Relaxed structures from a DFT study of Ru(Me-amd)(CO)2 adsorbed on Ru/Si-terminated CsCl-type RuSi(110)

They can include metastable forms and reference structures, such as a clean host or a free molecule. Learned potentials proposed many of the starting structures, and made any amorphous part.

A slab (C6H9N2O2Ru57Si56), relaxed in rev-vdW-DF2 with the first 56 atoms held:
132
Lattice="14.3579 0 0 -4.786 11.8446 0 0 0 25" pbc="T T F"
Si 3.59 0 6
Si 10.768 0 6
Ru 1.196 0.846 6
Ru 8.375 0.846 6
Si 5.982 1.692 6
Si 13.161 1.692 6
Ru 3.59 2.538 6
Ru 10.768 2.538 6
Si 1.196 3.384 6
Si 8.375 3.384 6
Ru -1.196 4.23 6
Ru 5.982 4.23 6
Si 3.59 5.076 6
Si 10.768 5.076 6
Ru 1.196 5.922 6
Ru 8.375 5.922 6
Si -1.196 6.768 6
Si 5.982 6.768 6
Ru 3.59 7.614 6
Ru 10.768 7.614 6
Si 1.197 8.46 6
Si 8.375 8.46 6
Ru -1.196 9.306 6
Ru 5.982 9.306 6
Si -3.59 10.152 6
Si 3.59 10.152 6
Ru 1.197 10.999 6
Ru 8.375 10.999 6
Si 0 0 8.072
Si 7.179 0 8.072
Ru 4.786 0.846 8.072
Ru 11.965 0.846 8.072
Si 2.393 1.692 8.072
Si 9.572 1.692 8.072
Ru 0 2.538 8.072
Ru 7.179 2.538 8.072
Si 4.786 3.384 8.072
Si 11.965 3.384 8.072
Ru 2.393 4.23 8.072
Ru 9.572 4.23 8.072
Si 0 5.076 8.072
Si 7.179 5.076 8.072
Ru -2.393 5.922 8.072
Ru 4.786 5.922 8.072
Si 2.393 6.768 8.072
Si 9.572 6.768 8.072
Ru 0 7.614 8.072
Ru 7.179 7.614 8.072
Si -2.393 8.46 8.072
Si 4.786 8.46 8.072
Ru 2.393 9.306 8.072
Ru 9.572 9.306 8.072
Si 0 10.152 8.072
Si 7.179 10.152 8.072
Ru -2.393 10.999 8.072
Ru 4.786 10.999 8.072
Ru 1.186 0.837 10.079
Ru 8.403 0.806 10.114
Ru 3.588 2.528 10.084
Ru -1.212 4.21 10.085
Ru 5.978 4.242 10.073
Ru 1.186 5.92 10.078
Ru 8.396 5.889 10.099
Ru 3.593 7.613 10.082
Ru 10.772 7.611 10.076
Ru -1.197 9.321 10.083
Ru 5.958 9.337 10.098
Ru 1.212 11.005 10.086
Ru 8.351 11.029 10.113
Si 3.587 0 10.188
Si 10.773 0.003 10.237
Si 5.965 1.686 10.166
Si 13.172 1.698 10.221
Ru 10.755 2.534 10.172
Si 1.206 3.39 10.168
Si 8.356 3.384 10.19
Si 3.593 5.077 10.18
Si 10.778 5.094 10.209
Si -1.183 6.779 10.174
Si 5.984 6.763 10.175
Si 1.196 8.46 10.171
Si 8.383 8.455 10.173
Si 3.583 10.143 10.214
Si -3.58 10.153 10.178
Ru 4.786 0.835 12.125
Ru 7.115 2.535 12.091
Ru 0.072 2.56 12.119
Ru 2.401 4.245 12.111
Ru -2.331 5.948 12.11
Ru 4.782 5.917 12.123
Ru 0.009 7.636 12.117
Ru 7.172 7.619 12.098
Ru 2.365 9.279 12.12
Ru 9.601 9.3 12.111
Ru -2.4 11.008 12.126
Si 0.006 0.005 12.232
Si 9.399 1.633 12.234
Si 12.072 3.44 12.216
Ru 9.537 4.357 12.248
Si 9.588 6.824 12.243
Si 4.774 8.415 12.222
Si 7.236 10.112 12.202
Ru 4.827 10.988 12.245
Ru 11.97 0.811 12.258
Si 2.451 1.714 12.312
Si 4.736 3.373 12.336
Si 0.053 5.122 12.335
Si 7.148 5.083 12.265
Si 2.372 6.75 12.328
Si -2.36 8.488 12.331
Si -0.021 10.151 12.307
Si 2.364 11.815 12.268
Ru 10.504 2.445 14.069
C 9.915 4.358 14.303
N 11.713 0.692 14.436
N 5.169 10.953 14.377
H 3.297 10.041 14.611
H 13.338 1.998 14.708
C 6.172 11.505 15.018
C 4.253 10.1 15.148
H 13.673 0.337 15.232
C 12.9 1.126 15.209
O 9.884 5.141 15.188
H 4.643 9.071 15.24
C 9.18 2.04 15.329
O 8.328 1.729 16.055
H 4.057 10.512 16.148
H 12.636 1.412 16.239
C 6.547 11.072 16.411
H 7.633 10.924 16.478
H 6.067 10.129 16.684
H 6.27 11.834 17.158

A slab (C6H9N2O2Ru57Si56), relaxed in rev-vdW-DF2 with the first 56 atoms held:
132
Lattice="14.3579 0 0 -4.786 11.8446 0 0 0 25" pbc="T T F"
Si 3.59 0 6
Si 10.768 0 6
Ru 1.196 0.846 6
Ru 8.375 0.846 6
Si 5.982 1.692 6
Si 13.161 1.692 6
Ru 3.59 2.538 6
Ru 10.768 2.538 6
Si 1.196 3.384 6
Si 8.375 3.384 6
Ru -1.196 4.23 6
Ru 5.982 4.23 6
Si 3.59 5.076 6
Si 10.768 5.076 6
Ru 1.196 5.922 6
Ru 8.375 5.922 6
Si -1.196 6.768 6
Si 5.982 6.768 6
Ru 3.59 7.614 6
Ru 10.768 7.614 6
Si 1.197 8.46 6
Si 8.375 8.46 6
Ru -1.196 9.306 6
Ru 5.982 9.306 6
Si -3.59 10.152 6
Si 3.59 10.152 6
Ru 1.197 10.999 6
Ru 8.375 10.999 6
Si 0 0 8.072
Si 7.179 0 8.072
Ru 4.786 0.846 8.072
Ru 11.965 0.846 8.072
Si 2.393 1.692 8.072
Si 9.572 1.692 8.072
Ru 0 2.538 8.072
Ru 7.179 2.538 8.072
Si 4.786 3.384 8.072
Si 11.965 3.384 8.072
Ru 2.393 4.23 8.072
Ru 9.572 4.23 8.072
Si 0 5.076 8.072
Si 7.179 5.076 8.072
Ru -2.393 5.922 8.072
Ru 4.786 5.922 8.072
Si 2.393 6.768 8.072
Si 9.572 6.768 8.072
Ru 0 7.614 8.072
Ru 7.179 7.614 8.072
Si -2.393 8.46 8.072
Si 4.786 8.46 8.072
Ru 2.393 9.306 8.072
Ru 9.572 9.306 8.072
Si 0 10.152 8.072
Si 7.179 10.152 8.072
Ru -2.393 10.999 8.072
Ru 4.786 10.999 8.072
Ru 1.183 0.84 10.082
Ru 8.395 0.816 10.096
Ru 3.59 2.536 10.085
Ru 10.765 2.537 10.071
Ru -1.196 4.242 10.085
Ru 5.953 4.263 10.102
Ru 1.21 5.929 10.08
Ru 8.345 5.952 10.109
Ru 3.621 7.574 10.114
Ru 10.756 7.602 10.076
Ru -1.201 9.294 10.083
Ru 1.188 11.005 10.08
Ru 8.361 10.979 10.083
Si 3.593 0.001 10.181
Si 10.777 0.015 10.198
Si 5.982 1.69 10.178
Si 13.171 1.705 10.174
Si 1.194 3.382 10.172
Si 8.379 3.382 10.172
Si 3.579 5.061 10.213
Si 10.775 5.074 10.177
Si -1.201 6.768 10.187
Si 5.979 6.761 10.235
Si 1.181 8.456 10.167
Si 8.38 8.465 10.223
Ru 5.978 9.302 10.166
Si -3.578 10.158 10.166
Si 3.575 10.161 10.21
Ru 4.78 0.847 12.126
Ru 12.005 0.887 12.099
Ru 7.181 2.542 12.099
Ru 0.007 2.552 12.12
Ru 2.357 4.205 12.12
Ru 9.59 4.223 12.11
Ru 11.955 5.929 12.125
Ru 0.002 7.599 12.122
Ru 2.338 9.279 12.101
Ru 9.647 9.327 12.115
Ru -2.375 11.008 12.114
Si 7.13 0.002 12.247
Si 4.776 3.346 12.243
Si 7.228 5.042 12.234
Si 2.376 6.752 12.246
Si 9.575 6.766 12.201
Si 4.679 8.437 12.198
Ru 4.71 11.094 12.247
Si 0.061 0.044 12.342
Si 2.377 1.679 12.328
Si 9.591 1.732 12.258
Si 11.99 3.42 12.333
Si -0.026 5.07 12.301
Ru 4.815 5.904 12.25
Ru 7.162 7.555 12.256
Si -2.331 8.477 12.311
Si -0.023 10.144 12.337
Si 7.361 10.27 12.267
Ru 6.131 9.484 14.054
C 4.665 10.811 14.348
N 4.976 6.144 14.382
N 6.922 7.526 14.418
H 3.43 4.733 14.558
H 8.929 8.087 14.715
C 5.84 6.875 15.048
C 3.895 5.522 15.161
H 8.562 6.395 15.165
C 8.188 7.433 15.189
O 3.988 11.23 15.221
H 3.112 6.264 15.399
C 7.079 10.362 15.424
H 4.264 5.073 16.094
H 8.074 7.749 16.235
O 7.688 10.924 16.237
C 5.711 7.036 16.548
H 4.661 7.183 16.825
H 6.27 7.906 16.903
H 6.078 6.144 17.082

A slab (C6H9N2O2Ru57Si56), relaxed in rev-vdW-DF2 with the first 56 atoms held:
132
Lattice="14.3579 0 0 -4.786 11.8446 0 0 0 25" pbc="T T F"
Si 3.59 0 6
Si 10.768 0 6
Ru 1.196 0.846 6
Ru 8.375 0.846 6
Si 5.982 1.692 6
Si 13.161 1.692 6
Ru 3.59 2.538 6
Ru 10.768 2.538 6
Si 1.196 3.384 6
Si 8.375 3.384 6
Ru -1.196 4.23 6
Ru 5.982 4.23 6
Si 3.59 5.076 6
Si 10.768 5.076 6
Ru 1.196 5.922 6
Ru 8.375 5.922 6
Si -1.196 6.768 6
Si 5.982 6.768 6
Ru 3.59 7.614 6
Ru 10.768 7.614 6
Si 1.197 8.46 6
Si 8.375 8.46 6
Ru -1.196 9.306 6
Ru 5.982 9.306 6
Si -3.59 10.152 6
Si 3.59 10.152 6
Ru 1.197 10.999 6
Ru 8.375 10.999 6
Si 0 0 8.072
Si 7.179 0 8.072
Ru 4.786 0.846 8.072
Ru 11.965 0.846 8.072
Si 2.393 1.692 8.072
Si 9.572 1.692 8.072
Ru 0 2.538 8.072
Ru 7.179 2.538 8.072
Si 4.786 3.384 8.072
Si 11.965 3.384 8.072
Ru 2.393 4.23 8.072
Ru 9.572 4.23 8.072
Si 0 5.076 8.072
Si 7.179 5.076 8.072
Ru -2.393 5.922 8.072
Ru 4.786 5.922 8.072
Si 2.393 6.768 8.072
Si 9.572 6.768 8.072
Ru 0 7.614 8.072
Ru 7.179 7.614 8.072
Si -2.393 8.46 8.072
Si 4.786 8.46 8.072
Ru 2.393 9.306 8.072
Ru 9.572 9.306 8.072
Si 0 10.152 8.072
Si 7.179 10.152 8.072
Ru -2.393 10.999 8.072
Ru 4.786 10.999 8.072
Ru 1.174 0.839 10.085
Ru 8.389 0.821 10.103
Ru 3.587 2.53 10.081
Ru 10.759 2.536 10.069
Ru -1.2 4.236 10.082
Ru 5.985 4.23 10.072
Ru 1.208 5.925 10.08
Ru 8.34 5.958 10.115
Ru 3.604 7.619 10.083
Ru 10.759 7.594 10.073
Ru -1.205 9.303 10.079
Ru 1.196 10.998 10.083
Ru 8.354 10.983 10.094
Si 3.594 0.002 10.179
Si 10.777 0.012 10.2
Si 5.98 1.693 10.182
Si 13.17 1.709 10.177
Si 1.196 3.384 10.181
Si 8.377 3.381 10.172
Si 3.579 5.063 10.167
Si 10.778 5.071 10.179
Si -1.202 6.77 10.182
Si 5.973 6.756 10.215
Si 1.185 8.451 10.169
Si 8.375 8.464 10.229
Ru 5.99 9.289 10.171
Si -3.573 10.162 10.161
Si 3.575 10.151 10.21
Ru 4.787 0.841 12.123
Ru 11.992 0.907 12.101
Ru 0.014 2.561 12.125
Ru 7.169 2.56 12.111
Ru 2.384 4.216 12.12
Ru 9.577 4.227 12.106
Ru -2.386 5.928 12.126
Ru 4.74 5.869 12.109
Ru -0.007 7.602 12.116
Ru 2.344 9.262 12.108
Ru 9.662 9.325 12.103
Ru -2.373 11.024 12.117
Si 7.134 0.006 12.239
Si 7.184 5.067 12.218
Si 9.597 6.759 12.187
Si 4.706 8.405 12.204
Ru 4.698 11.086 12.239
Si 0.057 0.048 12.319
Si 2.392 1.697 12.323
Si 9.574 1.727 12.258
Si 4.752 3.343 12.304
Si 11.985 3.433 12.321
Si 0.012 5.086 12.314
Si 2.352 6.726 12.319
Ru 7.198 7.569 12.282
Si -2.321 8.491 12.323
Si -0.024 10.142 12.328
Si 7.377 10.297 12.308
Ru 6.114 9.477 14.105
C 4.594 10.79 14.327
N 7.228 7.693 14.448
H 9.195 8.393 14.722
H 7.127 5.102 15.16
H 8.97 6.675 15.153
C 6.183 7.027 15.155
C 8.504 7.676 15.187
H 3.086 7.804 15.213
O 3.889 11.173 15.193
N 5.168 7.814 15.256
C 7.067 10.53 15.35
H 5.424 5.087 15.682
C 6.362 5.658 15.721
C 3.907 7.515 15.89
O 7.685 11.199 16.066
H 3.798 6.451 16.151
H 8.345 7.967 16.239
H 6.683 5.715 16.775
H 3.81 8.126 16.801
